Relaxed surfaces of SbCaNaO4 (P4122)

Miller indices refer to the conventional cell with roughly a = 6.7 Å, c = 8.8 Å. A slab's termination, or an adsorbate's site, needn't be the most stable one. Unless it was free, the lattice is the bulk crystal's, which may come from another functional.

A (001) slab (16 Ca, 16 Na, 64 O and 16 Sb atoms), relaxed in r2SCAN with the first 58 atoms held:
112
Lattice="6.6646 0 0 0 13.3293 0 0 0 33.1232" pbc="T T F"
Na 1.738 4.926 12.036
Na 1.738 11.591 12.036
O 6.58 1.411 12.927
O 6.58 8.076 12.927
O 3.798 5.221 13.117
O 3.798 11.886 13.117
Sb 5.109 0 13.167
O 3.798 1.443 13.218
Ca 5.137 3.332 13.167
Sb 5.109 6.665 13.167
O 3.798 8.108 13.218
Ca 5.137 9.997 13.167
O 6.58 5.254 13.407
O 6.58 11.918 13.407
Na 1.738 1.738 14.299
Na 1.738 8.403 14.299
O 5.254 6.58 15.19
O 5.254 13.245 15.19
O 1.443 3.798 15.379
Sb 0 5.109 15.43
Ca 3.332 5.137 15.43
O 1.443 10.463 15.379
Sb 0 11.774 15.43
Ca 3.332 11.802 15.43
O 5.221 3.798 15.481
O 5.221 10.463 15.481
O 1.411 6.58 15.67
O 1.411 13.245 15.67
Na 4.926 1.738 16.562
Na 4.926 8.403 16.562
O 0.084 5.254 17.453
O 0.084 11.918 17.453
O 2.867 1.443 17.642
O 2.867 8.108 17.642
Sb 1.555 0 17.693
Ca 1.528 3.332 17.693
O 2.867 5.221 17.744
Sb 1.555 6.665 17.693
Ca 1.528 9.997 17.693
O 2.867 11.886 17.744
O 0.084 1.411 17.933
O 0.084 8.076 17.933
Na 4.926 4.926 18.825
Na 4.926 11.591 18.825
O 1.411 0.084 19.716
O 1.411 6.749 19.716
O 5.221 2.867 19.905
O 5.221 9.531 19.905
Ca 3.332 1.528 19.956
Sb 0 1.555 19.956
O 1.443 2.867 20.007
Sb 0 8.22 19.956
Ca 3.332 8.192 19.956
O 1.443 9.531 20.007
O 5.254 0.084 20.196
O 5.254 6.749 20.196
Na 1.738 4.926 21.087
Na 1.738 11.591 21.087
Na 4.849 6.865 8.02
O 0.282 11.877 8.203
O 0.174 5.284 8.27
O 2.718 1.297 8.486
O 2.791 7.933 8.461
Ca 1.495 3.249 8.574
Ca 1.541 10.003 8.592
O 2.925 5.14 8.781
Sb 1.548 6.492 8.832
Sb 1.541 13.154 8.839
O 0.072 1.322 8.945
O 0.074 7.989 8.894
O 2.86 11.756 9.014
Na 5.039 11.734 9.534
Na 5.003 4.774 9.856
O 1.426 0.101 10.813
Ca 3.367 1.51 10.835
O 1.433 6.763 10.779
O 5.22 9.552 10.85
Sb 0.003 1.559 10.912
O 1.451 2.893 10.869
O 5.225 2.868 10.905
Sb 6.645 8.245 10.904
Ca 3.332 8.266 10.917
O 1.434 9.53 10.883
O 5.242 6.757 11.115
O 5.259 0.082 11.153
O 6.584 1.426 21.983
O 6.569 8.068 21.992
Sb 5.102 0.018 22.21
O 3.802 1.461 22.217
Ca 5.118 3.333 22.19
O 3.784 5.194 22.224
Sb 5.088 6.664 22.224
O 6.57 5.2 22.322
O 3.767 8.087 22.273
Ca 5.101 9.959 22.319
O 3.791 11.911 22.27
O 6.568 11.933 22.339
Na 1.858 1.635 23.226
Na 1.669 8.319 23.598
O 5.35 0.032 24.2
O 5.322 6.491 24.202
O 1.611 10.561 24.217
O 1.477 3.637 24.29
Sb 0.156 5.074 24.282
Sb 0.191 11.839 24.298
Ca 3.354 5.066 24.517
O 5.378 3.816 24.649
Ca 3.387 11.898 24.567
O 5.374 10.692 24.664
O 1.465 6.319 24.845
O 1.377 13.234 24.885
Na 6.527 1.845 25.113

A (110) slab (12 Ca, 12 Na, 48 O and 12 Sb atoms), relaxed in r2SCAN:
84
Lattice="9.0516 0 0 0 9.4252 0 0 0 29.1578" pbc="T T F"
Na 6.412 1.754 8.059
O 8.776 1.719 8.513
O 1.805 3.541 8.456
O 4.898 5.8 8.451
O 8.745 5.61 8.6
O 6.781 7.783 8.555
O 6.977 3.826 8.668
Ca 2.116 1.286 8.759
Ca 4.47 8.039 8.751
Sb 9.009 3.604 8.859
Sb 6.748 5.891 8.852
O 4.524 0.988 9.074
O 2.226 8.467 9.167
Na 3.36 4.683 9.706
Na 7.995 9.296 9.749
O 9.022 3.715 10.778
O 6.818 5.787 10.772
Sb 4.518 1.112 11.039
Ca 0.077 6.016 10.997
O 2.494 0.967 11.108
Ca 6.727 3.52 11.094
Sb 2.283 8.343 11.096
O 4.309 8.507 11.095
O 6.543 1.092 11.225
O 4.446 3.052 11.181
O 2.368 6.398 11.215
O 0.265 8.375 11.296
Na 1.162 2.448 12.281
Na 5.606 7.009 12.272
O 4.743 1.026 13.095
O 2.059 8.414 13.142
O 8.788 0.961 13.272
Sb 6.755 1.073 13.296
O 6.773 3.022 13.298
O 0.01 6.412 13.272
Sb 0.033 8.36 13.325
O 7.05 8.48 13.255
Ca 4.447 3.387 13.5
Ca 2.308 6.022 13.505
O 2.167 3.754 13.913
O 4.6 5.668 13.888
Na 7.944 4.711 14.459
Na 3.418 0.002 14.699
O 6.693 0.959 15.245
O 0.075 8.47 15.269
Ca 8.973 1.326 15.657
Ca 6.834 8.116 15.653
Sb 4.559 5.778 15.833
O 2.247 1.69 15.86
Sb 2.229 3.64 15.862
O 4.262 3.751 15.886
O 2.524 5.658 15.903
O 4.536 7.726 15.886
O 6.584 5.724 16.016
O 0.218 3.686 16.063
Na 5.688 2.265 16.877
Na 1.08 7.129 16.886
O 2.017 3.62 17.933
O 4.79 5.763 17.862
O 6.894 7.74 17.943
O 8.972 1.66 17.977
Ca 2.201 1.192 18.064
Sb 9.044 3.601 18.119
O 7.02 3.746 18.05
O 8.835 5.631 18.063
Sb 6.809 5.794 18.062
Ca 4.603 8.122 18.161
O 4.496 0.998 18.38
O 2.292 8.351 18.386
Na 3.469 4.842 19.409
Na 7.885 0.03 19.451
O 6.752 5.67 19.991
O 9.049 3.725 20.083
Sb 4.483 1.109 20.299
Sb 2.223 8.247 20.306
Ca 6.641 3.427 20.399
Ca 8.995 6.099 20.407
O 2.451 0.887 20.49
O 4.25 2.994 20.644
O 2.255 6.355 20.603
O 4.219 8.528 20.558
O 6.331 1.171 20.702
O 0.372 8.338 20.707
Na 1.886 2.959 21.099

A (001) slab (8 Ca, 8 Na, 32 O and 8 Sb atoms), relaxed in r2SCAN with the first 28 atoms held:
56
Lattice="6.6646 0 0 0 6.6646 0 0 0 32.2318" pbc="T T F"
O 6.58 1.411 12.036
O 3.798 5.221 12.225
Sb 5.109 0 12.276
O 3.798 1.443 12.327
Ca 5.137 3.332 12.276
O 6.58 5.254 12.516
Na 1.738 1.738 13.407
O 5.254 6.58 14.299
O 1.443 3.798 14.488
Sb 0 5.109 14.539
Ca 3.332 5.137 14.539
O 5.221 3.798 14.589
O 1.411 6.58 14.779
Na 4.926 1.738 15.67
O 0.084 5.254 16.562
Sb 1.555 0 16.802
O 2.867 1.443 16.751
Ca 1.528 3.332 16.802
O 2.867 5.221 16.852
O 0.084 1.411 17.042
Na 4.926 4.926 17.933
O 1.411 0.084 18.825
O 5.221 2.867 19.014
Ca 3.332 1.528 19.065
Sb 0 1.555 19.065
O 1.443 2.867 19.115
O 5.254 0.084 19.305
Na 1.738 4.926 20.196
O 0.269 5.148 7.353
O 2.724 1.206 7.61
Ca 1.502 3.209 7.646
O 0.081 1.259 8.046
Sb 1.527 6.422 7.983
O 2.828 5.009 8.152
Na 5.026 4.958 8.678
O 1.419 0.069 9.945
Ca 3.383 1.528 9.904
Sb 0.003 1.548 10.012
O 1.467 2.831 9.98
O 5.247 2.88 9.993
O 5.252 0.067 10.272
Na 1.815 4.839 11.053
O 6.569 1.42 21.137
Sb 5.095 0.018 21.323
Ca 5.108 3.351 21.27
O 3.806 1.466 21.363
O 3.771 5.236 21.375
O 6.562 5.232 21.498
Na 1.864 1.642 22.361
O 5.288 6.594 23.353
O 1.474 3.708 23.479
Sb 0.12 5.109 23.462
Ca 3.319 5.122 23.63
O 5.313 3.852 23.761
O 1.388 6.488 23.943
Na 6.429 1.821 24.162

A (100) slab (8 Ca, 8 Na, 32 O and 8 Sb atoms), relaxed in r2SCAN:
56
Lattice="6.6646 0 0 0 9.0516 0 0 0 28.3493" pbc="T T F"
Ca 5.46 4.328 7.583
O 5.377 2.248 7.936
O 1.53 2.719 8.014
Ca 3.408 2.148 9.107
O 4.011 4.599 9.215
Sb 0.172 2.233 9.26
O 6.652 4.371 9.436
O 0.21 0.263 9.464
Na 5.031 8.151 9.462
Na 1.965 5.281 9.621
O 3.059 9.007 9.551
O 5.358 2.517 10.686
Sb 1.665 0.006 10.848
O 1.551 2.046 10.755
Sb 5.187 4.521 10.802
O 5.305 6.545 10.948
O 1.489 7.013 10.964
O 3.803 4.486 12.168
O 6.634 4.752 12.245
O 0.133 8.795 12.25
O 2.891 0.043 12.387
Sb 0.064 6.781 12.412
Ca 3.392 6.816 12.428
Na 4.959 1.144 12.52
Na 1.774 3.344 12.605
O 1.489 6.72 13.745
O 5.282 6.809 13.722
Ca 5.151 4.501 14.137
Ca 1.514 9.027 14.212
O 5.176 2.194 14.604
O 1.383 2.283 14.627
Na 4.891 7.87 15.744
Na 1.706 5.67 15.829
Ca 3.273 2.291 15.922
Sb 6.6 2.255 15.937
O 3.773 4.569 15.962
O 0.031 0.227 16.105
O 6.532 4.27 16.099
O 2.862 9.011 16.181
O 1.36 2.019 17.401
O 5.176 2.487 17.385
Sb 5 4.532 17.501
Sb 1.477 9.047 17.547
O 5.114 6.572 17.594
O 1.307 7.042 17.663
Na 4.7 0.755 18.728
O 3.605 4.482 18.799
Na 1.634 3.625 18.887
O 6.454 4.788 18.885
O 0.013 8.897 18.913
O 2.654 0.073 19.134
Sb 6.493 6.759 19.09
Ca 3.257 6.674 19.242
O 5.135 7.245 20.336
O 1.287 6.774 20.413
Ca 1.205 8.854 20.766
